Relaxed structures: Al0.1875Ga0.8125As/Al0.6875Ga0.3125As0.875P0.125 on GaAs(001)

Each layer is strained to the substrate's lattice, and an alloy is one quasirandom cell.

A superlattice of the two layers (Al22As45Ga26P3), relaxed in r2SCAN:
96
Lattice="7.9917 0 0 0 7.9917 0 0 0 33.8222" pbc="T T T"
Ga 3.996 4 0.706
Ga 7.991 3.996 0.713
Ga 4.006 7.987 0.695
Al 7.981 7.991 0.695
As 2 3.998 2.12
As 5.99 3.998 2.123
As 1.997 7.99 2.1
As 5.994 7.99 2.119
Ga 2.001 1.994 3.525
Ga 5.99 1.997 3.531
Ga 2 5.998 3.528
Ga 5.991 5.994 3.534
As 0.001 1.996 4.944
As 3.994 1.997 4.947
As 0.001 5.995 4.947
As 3.994 5.995 4.949
Al 0 0.001 6.357
Ga 3.995 0 6.365
Al 0 3.995 6.354
Ga 3.994 3.996 6.363
As 1.995 0 7.775
As 5.996 0 7.775
As 1.995 3.996 7.773
As 5.995 3.996 7.774
Ga 2.001 1.999 9.191
Ga 5.99 1.999 9.193
Ga 2.001 5.993 9.191
Ga 5.99 5.993 9.193
As 0.001 1.995 10.607
As 3.994 1.997 10.61
As 0.001 5.997 10.607
As 3.994 5.996 10.609
Al 0.004 0 12.025
Ga 3.992 0 12.03
Ga 0 3.995 12.015
Ga 3.995 3.996 12.02
As 5.996 0 13.431
As 1.997 3.996 13.431
As 5.994 3.996 13.428
As 1.996 0 13.452
Ga 5.991 2 14.842
Ga 5.993 5.992 14.843
Ga 2 2.01 14.858
Ga 1.998 5.981 14.859
As 4.005 2.004 16.269
As 7.983 2.008 16.269
As 4.005 5.987 16.266
As 7.982 5.984 16.269
Al 7.988 0 17.66
Ga 4.04 3.997 17.696
Al 7.946 3.996 17.698
Al 4 7.99 17.667
As 1.997 3.999 19.07
P 5.993 3.998 19.076
As 1.997 7.989 19.072
As 5.995 7.989 19.078
Al 5.992 2.042 20.444
Al 2.001 2.002 20.478
Al 5.989 5.949 20.452
Al 2.004 5.99 20.487
As 4.004 2.003 21.877
As 7.985 2.003 21.871
As 4.005 5.988 21.899
As 7.984 5.99 21.877
Al 4.003 0.012 23.304
Al 7.986 0.003 23.289
Ga 0.001 3.994 23.298
Al 3.997 3.982 23.306
As 1.991 0.01 24.713
As 6.002 0.007 24.712
As 1.993 3.987 24.713
As 6 3.989 24.712
Ga 6.04 2 26.14
Ga 1.994 5.987 26.119
Al 6.002 5.993 26.106
Ga 1.952 2.007 26.154
As 4.003 2.002 27.52
P 7.984 2.006 27.523
As 4.008 5.989 27.52
As 7.984 5.987 27.529
Al 3.997 0.001 28.919
Al 7.99 0.046 28.874
Ga 4.039 3.993 28.942
Al 7.953 3.952 28.907
As 1.986 0.01 30.306
As 6.005 0.008 30.307
As 1.989 3.987 30.301
P 6.006 3.987 30.299
Al 1.999 2.003 31.723
Al 5.994 2.044 31.682
Al 6.004 5.946 31.665
Al 1.988 5.989 31.705
As 4.006 2.005 33.111
As 7.981 2.005 33.113
As 4.006 5.985 33.09
As 7.981 5.986 33.11
